Relaxed surfaces of TiSbSc3Te3Rh4 (P-43m)

Miller indices refer to the conventional cell with roughly a = 6.2 Å. A slab's termination, or an adsorbate's site, needn't be the most stable one. Unless it was free, the lattice is the bulk crystal's, which may come from another functional.

A (110) slab (12 Rh, 3 Sb, 9 Sc, 9 Te and 3 Ti atoms), relaxed in r2SCAN+rVV10 with the first 12 atoms held:
36
Lattice="6.2153 0 0 0 8.7897 0 0 0 25.9769" pbc="T T F"
Rh 1.49 4.395 11.845
Te 0 2.197 11.935
Sc 3.108 2.197 11.935
Te 0 6.592 11.935
Sc 3.108 6.592 11.935
Rh 1.49 0 12.024
Ti 0 0 14.132
Te 3.108 0 14.132
Rh 4.725 2.108 14.132
Sc 0 4.395 14.132
Sb 3.108 4.395 14.132
Rh 4.725 6.682 14.132
Te 6.026 2.19 7.326
Te 6.026 6.6 7.326
Rh 1.518 0 7.719
Sc 2.96 2.16 7.685
Sc 2.96 6.629 7.685
Rh 1.363 4.395 7.829
Sc 0.02 0 9.694
Ti 0.002 4.395 9.719
Te 3.116 4.395 9.743
Sb 3.146 0 9.79
Rh 4.68 2.276 9.752
Rh 4.68 6.514 9.752
Rh 1.45 0 16.211
Te 0.021 2.181 16.308
Te 0.021 6.609 16.308
Sc 3.115 2.218 16.376
Rh 1.429 4.395 16.392
Sc 3.115 6.572 16.376
Ti 6.09 4.395 18.349
Sc 6.152 0 18.438
Rh 4.693 2.356 18.353
Rh 4.693 6.434 18.353
Sb 3.049 0 18.625
Te 2.895 4.395 18.758

A (110) slab (12 Rh, 3 Sb, 9 Sc, 9 Te and 3 Ti atoms), relaxed in r2SCAN+rVV10:
36
Lattice="6.2153 0 0 0 8.7897 0 0 0 28.0846" pbc="T T F"
Te 5.844 6.734 7.234
Rh 1.214 4.699 7.828
Sc 2.802 6.674 7.829
Sb 3.127 0.049 9.643
Te 3.145 4.25 9.555
Sc 0.043 8.714 9.617
Ti 0.018 4.454 9.742
Rh 4.673 6.498 9.728
Rh 4.828 2.218 9.782
Te 0.133 2.158 11.834
Sc 3.236 2.161 11.832
Rh 1.576 4.371 11.779
Sc 3.162 6.541 11.847
Te 0.06 6.565 11.853
Rh 1.543 8.746 11.945
Rh 4.844 2.064 14.042
Sb 3.212 4.346 14.042
Sc 0.092 4.359 14.042
Rh 4.801 6.642 14.042
Ti 0.078 8.75 14.042
Te 3.189 8.754 14.042
Rh 1.543 8.746 16.139
Sc 3.162 6.541 16.238
Te 0.06 6.565 16.232
Te 0.133 2.158 16.25
Sc 3.236 2.161 16.252
Rh 1.576 4.371 16.306
Rh 4.828 2.218 18.303
Ti 0.018 4.454 18.343
Sb 3.127 0.049 18.442
Rh 4.673 6.498 18.356
Te 3.145 4.25 18.53
Sc 0.043 8.714 18.468
Rh 1.214 4.699 20.257
Sc 2.802 6.674 20.255
Te 5.844 6.734 20.851

A (100) slab (8 Rh, 2 Sb, 6 Sc, 6 Te and 2 Ti atoms), relaxed in r2SCAN+rVV10 with the first 10 atoms held:
24
Lattice="6.2153 0 0 0 6.2153 0 0 0 27.3306" pbc="T T F"
Te 0 0 12.048
Sc 3.108 0 12.048
Sc 0 3.108 12.048
Sb 3.108 3.108 12.048
Rh 4.725 1.49 13.665
Rh 1.49 4.725 13.665
Ti 0 0 15.156
Te 3.108 0 15.156
Te 0 3.108 15.156
Sc 3.108 3.108 15.156
Rh 1.346 4.869 7.837
Te 3.26 0.16 8.785
Te 6.055 2.955 8.785
Sc 3.002 3.213 9.056
Ti 0.045 6.17 9.078
Rh 1.514 1.508 10.468
Rh 4.707 4.702 10.468
Rh 1.463 1.469 16.608
Rh 4.746 4.752 16.608
Sc 3.164 0.062 18.223
Sc 6.153 3.052 18.223
Sb 3 3.215 18.276
Te 0.1 6.116 18.378
Rh 4.644 1.571 19.482

A (210) slab (16 Rh, 4 Sb, 12 Sc, 12 Te and 4 Ti atoms), relaxed in r2SCAN+rVV10 with the first 18 atoms held:
48
Lattice="6.2153 0 0 0 13.8978 0 0 0 25.9048" pbc="T T F"
Rh 1.49 10.452 11.449
Rh 4.725 3.56 11.563
Ti 0 5.559 12.229
Te 3.108 5.559 12.229
Te 0 12.508 12.229
Sc 3.108 12.508 12.229
Rh 4.725 7.559 12.896
Rh 1.49 0.667 13.009
Te 0 2.78 13.619
Sc 3.108 2.78 13.619
Sc 0 9.728 13.619
Sb 3.108 9.728 13.619
Rh 1.49 4.893 14.229
Rh 4.725 11.898 14.342
Ti 0 0 15.009
Te 3.108 0 15.009
Te 0 6.949 15.009
Sc 3.108 6.949 15.009
Te 5.867 0.139 7.834
Rh 1.143 11.864 7.779
Sb 2.972 6.922 8.019
Sc 6.071 6.863 8.218
Sc 2.84 13.826 8.278
Rh 1.503 2.014 8.901
Rh 4.753 8.994 8.908
Te 6.138 4.158 9.33
Te 3.091 11.028 9.331
Sc 3.076 4.207 9.428
Ti 6.166 11.16 9.522
Rh 4.619 13.131 10.179
Rh 1.414 6.184 10.306
Sc 0.012 1.361 10.784
Sc 3.128 8.313 10.778
Sb 3.137 1.428 10.878
Te 0.037 8.352 10.862
Rh 4.681 2.021 15.647
Rh 1.422 9.042 15.738
Sc 3.063 11.052 16.343
Sc 6.212 4.14 16.406
Sb 3.082 4.203 16.435
Te 6.199 11.204 16.521
Rh 1.418 13.404 16.865
Rh 4.654 6.384 16.971
Sc 2.922 1.595 17.572
Ti 6.022 8.384 17.56
Te 6.05 1.463 17.962
Te 2.75 8.141 18.031
Rh 4.635 9.967 18.212

A (111) slab (12 Rh, 3 Sb, 9 Sc, 9 Te and 3 Ti atoms), relaxed in r2SCAN+rVV10 with the first 12 atoms held:
36
Lattice="8.7897 0 0 4.3949 7.6121 0 0 0 23.871" pbc="T T F"
Sb 0 0 11.038
Te 4.395 0 11.038
Te 2.197 3.806 11.038
Te 6.592 3.806 11.038
Rh 8.79 5.075 11.826
Rh 2.287 1.32 11.972
Rh 6.503 1.32 11.972
Rh 4.395 4.971 11.972
Ti 4.395 2.537 12.833
Sc 8.79 2.537 12.833
Sc 6.592 6.343 12.833
Sc 10.987 6.343 12.833
Te 8.79 2.555 7.511
Te 6.608 6.335 7.511
Te 10.972 6.335 7.511
Sb 4.395 2.537 7.707
Rh 0 0 8.33
Rh 6.636 3.831 8.418
Rh 10.944 3.831 8.418
Rh 8.79 7.562 8.418
Sc 2.162 1.248 9.219
Sc 6.627 1.248 9.219
Sc 4.395 5.115 9.219
Ti 8.79 5.075 9.187
Te 2.206 1.273 14.641
Te 6.584 1.273 14.641
Te 4.395 5.065 14.641
Sb 8.79 5.075 14.635
Rh 4.395 2.537 15.373
Rh 8.79 2.446 15.534
Rh 6.513 6.389 15.534
Rh 11.066 6.389 15.534
Ti 0 0 16.218
Sc 6.611 3.817 16.364
Sc 10.969 3.817 16.364
Sc 8.79 7.591 16.364
